Relaxed structures from a DFT study of interstitial F next to interstitial H in SiO2 (P3221)

They can include metastable forms, forms that only their symmetry keeps from distorting, and reference structures, such as a clean host or a free molecule. Many lattices were held, and may come from another functional. Learned potentials proposed many of the starting structures, and made any amorphous part.

A supercell with the defect (1 F, 1 H, 48 O and 24 Si atoms), relaxed in r2SCAN:
74
Lattice="0 -8.5203 -5.416 0 8.5203 -5.416 9.8384 0 -5.416" pbc="T T T"
Si 8.774 1.957 -14.39
O 8.397 0.58 -13.631
O 8.747 3.156 -13.31
O 6.356 -1.199 -13.21
Si 9.716 -4.294 -12.636
Si 7.298 -0.029 -12.608
Si 9.64 4.303 -12.633
O 8.698 5.469 -12.05
O 6.371 1.174 -12.048
O 8.675 -3.248 -11.942
H 6.967 -4.44 -11.763
O 3.327 -0.709 -11.593
O 5.62 3.643 -11.46
O 8.132 -0.692 -11.39
Si 6.216 2.27 -10.868
Si 8.693 6.594 -10.889
Si 3.803 -2.052 -10.844
Si 8.651 -2.086 -10.789
O 5.242 -1.774 -10.175
O 7.636 2.611 -10.187
O 7.728 -6.131 -10.136
O 2.819 2.577 -10.099
O 2.756 -2.485 -9.69
O 5.243 1.674 -9.725
O 7.695 6.122 -9.715
O 7.666 -2.601 -9.617
O 0.388 1.772 -9.646
Si 1.297 -2.227 -9.051
Si 8.622 1.982 -9.074
Si 6.239 6.315 -9.057
Si 6.2 -2.32 -8.995
Si 3.839 1.971 -8.997
O 8.035 0.598 -8.508
O 5.737 4.895 -8.463
O 5.617 -3.684 -8.378
O 0.743 -3.588 -8.379
O 3.278 0.583 -8.399
O 1.364 -1.11 -7.883
O 8.822 3.048 -7.87
O 3.683 -5.375 -7.761
O 6.274 -1.217 -7.82
O 4.025 3.014 -7.773
Si 7.192 -0.01 -7.281
Si 4.679 -4.246 -7.192
Si 2.307 0.026 -7.234
Si 4.922 4.236 -7.244
O 1.407 1.231 -6.652
O 6.255 1.16 -6.672
O 3.765 -3.066 -6.591
O 1.515 -7.364 -6.535
O 3.933 5.267 -6.504
O 8.232 -0.542 -6.16
O 6.086 3.701 -6.195
O 0.844 -4.877 -6.065
O 3.187 -0.582 -6.019
O 0.64 3.674 -5.997
Si 1.395 -6.236 -5.385
Si 3.728 -1.975 -5.405
Si 1.186 2.271 -5.437
Si 6.302 1.756 -5.161
O 0.291 -1.856 -4.787
O 5.192 -1.788 -4.788
O 0.321 6.785 -4.827
O 2.522 2.62 -4.646
F 6.385 0.357 -4.355
O 0.174 1.618 -4.369
O 4.979 2.287 -4.441
O 2.764 -2.493 -4.219
Si 1.304 -2.251 -3.595
Si 3.631 2.138 -3.603
O 3.303 0.66 -3.022
O 0.827 -3.619 -2.895
O 1.361 -1.059 -2.504
Si 2.381 0.011 -1.852

A supercell with the defect (1 F, 1 H, 48 O and 24 Si atoms), relaxed in HSE06:
74
Lattice="0 -8.5203 -5.416 0 8.5203 -5.416 9.8384 0 -5.416" pbc="T T T"
Si 8.762 1.972 -14.4
O 8.398 0.6 -13.635
O 8.759 3.173 -13.327
O 6.369 -1.186 -13.218
Si 9.729 -4.3 -12.638
Si 7.315 -0.027 -12.612
Si 9.649 4.306 -12.631
O 6.396 1.164 -12.028
O 8.707 5.466 -12.042
O 8.679 -3.278 -11.927
H 6.97 -4.455 -11.759
O 3.332 -0.734 -11.614
O 5.636 3.634 -11.469
O 8.16 -0.711 -11.42
Si 6.215 2.265 -10.863
Si 8.685 6.59 -10.885
Si 3.798 -2.062 -10.841
Si 8.652 -2.1 -10.795
O 5.224 -1.771 -10.159
O 7.615 2.617 -10.155
O 7.702 -6.113 -10.126
O 2.8 2.574 -10.081
O 2.738 -2.478 -9.699
O 5.222 1.672 -9.742
O 0.362 1.778 -9.675
O 7.681 6.115 -9.722
O 7.652 -2.591 -9.632
Si 8.619 1.975 -9.073
Si 6.237 6.322 -9.052
Si 6.197 -2.312 -8.995
Si 1.289 -2.214 -9.05
Si 3.834 1.971 -8.997
O 8.037 0.599 -8.495
O 5.628 -3.677 -8.375
O 0.738 -3.566 -8.37
O 3.288 0.586 -8.392
O 5.736 4.912 -8.444
O 1.369 -1.094 -7.891
O 8.856 3.037 -7.879
O 3.707 -5.374 -7.763
O 6.279 -1.214 -7.822
O 4.032 3.018 -7.784
Si 7.192 -0.012 -7.274
Si 4.697 -4.247 -7.192
Si 2.319 0.026 -7.233
Si 4.926 4.23 -7.241
O 6.258 1.153 -6.668
O 3.785 -3.075 -6.582
O 1.436 1.235 -6.645
O 1.535 -7.376 -6.526
O 3.945 5.244 -6.478
O 8.224 -0.55 -6.155
O 6.095 3.672 -6.212
O 0.868 -4.886 -6.085
O 3.191 -0.597 -6.027
O 0.636 3.661 -6.001
Si 1.394 -6.243 -5.39
Si 3.73 -1.982 -5.404
Si 1.175 2.262 -5.434
Si 6.283 1.777 -5.171
O 0.284 -1.874 -4.781
O 5.183 -1.782 -4.773
O 0.304 6.792 -4.815
O 2.475 2.624 -4.598
O 4.936 2.301 -4.488
O 0.141 1.592 -4.405
F 6.356 0.394 -4.342
O 2.758 -2.499 -4.23
Si 1.307 -2.249 -3.596
Si 3.623 2.145 -3.603
O 3.318 0.669 -3.014
O 0.843 -3.604 -2.873
O 1.373 -1.044 -2.527
Si 2.394 0.009 -1.858

A supercell with the defect (1 F, 1 H, 48 O and 24 Si atoms), relaxed in PBEsol:
74
Lattice="0 -8.5203 -5.416 0 8.5203 -5.416 9.8384 0 -5.416" pbc="T T T"
Si 8.781 1.954 -14.401
O 8.415 0.555 -13.661
O 8.727 3.143 -13.295
O 6.322 -1.185 -13.215
Si 9.704 -4.313 -12.628
Si 7.297 -0.023 -12.63
Si 9.621 4.306 -12.627
O 6.386 1.204 -12.076
O 8.669 5.488 -12.07
O 8.612 -3.299 -11.929
H 7.021 -4.427 -11.74
O 3.321 -0.727 -11.603
O 8.127 -0.702 -11.406
O 5.624 3.675 -11.431
Si 6.229 2.282 -10.871
Si 8.694 6.608 -10.891
Si 3.806 -2.062 -10.832
Si 8.637 -2.102 -10.793
O 7.757 -6.1 -10.162
O 5.254 -1.753 -10.173
O 7.651 2.636 -10.182
O 2.847 2.595 -10.102
O 2.765 -2.497 -9.662
O 5.266 1.645 -9.73
O 7.718 6.123 -9.692
O 7.674 -2.601 -9.586
O 0.414 1.77 -9.635
Si 8.622 1.949 -9.078
Si 6.242 6.317 -9.061
Si 6.194 -2.321 -8.977
Si 1.289 -2.224 -9.048
Si 3.859 1.954 -9
O 8.011 0.556 -8.537
O 5.75 4.886 -8.46
O 5.605 -3.706 -8.391
O 0.707 -3.585 -8.383
O 3.288 0.552 -8.424
O 1.338 -1.105 -7.87
O 6.245 -1.237 -7.774
O 4.045 2.984 -7.753
O 8.838 2.993 -7.847
O 3.677 -5.406 -7.718
Si 7.174 -0.01 -7.272
Si 4.67 -4.247 -7.182
Si 2.304 0.033 -7.24
Si 4.943 4.217 -7.233
O 6.235 1.181 -6.697
O 1.421 1.273 -6.684
O 3.737 -3.057 -6.606
O 1.521 -7.353 -6.549
O 3.944 5.234 -6.476
O 6.134 3.671 -6.192
O 0.862 -4.853 -6.052
O 8.231 -0.51 -6.141
O 3.176 -0.562 -6.003
O 0.608 3.695 -5.963
Si 1.414 -6.228 -5.385
Si 3.727 -1.968 -5.406
Si 1.173 2.277 -5.434
Si 6.297 1.833 -5.195
O 0.343 6.797 -4.853
O 0.303 -1.883 -4.828
O 5.213 -1.786 -4.818
O 2.489 2.652 -4.61
O 4.955 2.355 -4.467
F 6.356 0.427 -4.357
O 0.167 1.557 -4.39
O 2.783 -2.498 -4.197
Si 1.3 -2.259 -3.603
Si 3.627 2.141 -3.599
O 3.316 0.638 -3.046
O 0.827 -3.634 -2.894
O 1.329 -1.05 -2.518
Si 2.378 0.006 -1.867

A supercell with the defect (1 F, 1 H, 48 O and 24 Si atoms), relaxed in RPBE:
74
Lattice="0 -8.5203 -5.416 0 8.5203 -5.416 9.8384 0 -5.416" pbc="T T T"
Si 8.782 1.941 -14.387
O 8.418 0.537 -13.642
O 8.705 3.137 -13.284
O 6.334 -1.235 -13.191
Si 9.704 -4.294 -12.639
Si 7.284 -0.036 -12.612
Si 9.623 4.301 -12.636
O 6.339 1.191 -12.09
O 8.676 5.498 -12.086
O 8.645 -3.227 -11.968
H 6.961 -4.4 -11.79
O 3.333 -0.657 -11.56
O 8.118 -0.661 -11.355
O 5.622 3.68 -11.43
Si 6.223 2.277 -10.875
Si 8.71 6.606 -10.889
Si 8.659 -2.075 -10.784
Si 3.815 -2.034 -10.845
O 7.76 -6.121 -10.164
O 5.284 -1.764 -10.205
O 7.671 2.619 -10.216
O 2.85 2.592 -10.127
O 2.795 -2.494 -9.658
O 5.274 1.652 -9.705
O 7.743 6.091 -9.686
O 7.705 -2.618 -9.579
O 0.422 1.759 -9.617
Si 8.629 1.961 -9.074
Si 6.255 6.287 -9.067
Si 6.211 -2.331 -8.99
Si 1.308 -2.235 -9.048
Si 3.844 1.954 -8.999
O 8.024 0.562 -8.528
O 5.728 4.848 -8.506
O 5.614 -3.715 -8.397
O 0.739 -3.623 -8.413
O 3.277 0.541 -8.43
O 6.24 -1.234 -7.786
O 1.335 -1.134 -7.844
O 8.799 3.022 -7.842
O 3.65 -5.399 -7.713
O 3.988 2.991 -7.743
Si 7.174 -0.01 -7.27
Si 4.899 4.238 -7.253
Si 4.664 -4.245 -7.187
Si 2.299 0.026 -7.23
O 6.221 1.176 -6.681
O 1.391 1.259 -6.682
O 1.472 -7.342 -6.57
O 3.724 -3.047 -6.622
O 3.893 5.295 -6.542
O 6.081 3.739 -6.182
O 8.235 -0.505 -6.13
O 0.84 -4.836 -6.037
O 3.191 -0.543 -5.986
O 0.615 3.704 -5.962
Si 1.399 -6.224 -5.388
Si 3.739 -1.966 -5.407
Si 1.185 2.282 -5.434
Si 6.301 1.783 -5.159
O 0.364 6.808 -4.855
O 0.329 -1.845 -4.818
O 5.24 -1.799 -4.84
O 2.536 2.664 -4.661
O 4.989 2.348 -4.416
F 6.351 0.379 -4.326
O 0.206 1.579 -4.343
O 2.809 -2.507 -4.185
Si 1.318 -2.271 -3.594
Si 3.626 2.142 -3.596
O 3.296 0.633 -3.055
O 0.833 -3.669 -2.923
O 1.337 -1.088 -2.472
Si 2.366 0.014 -1.853
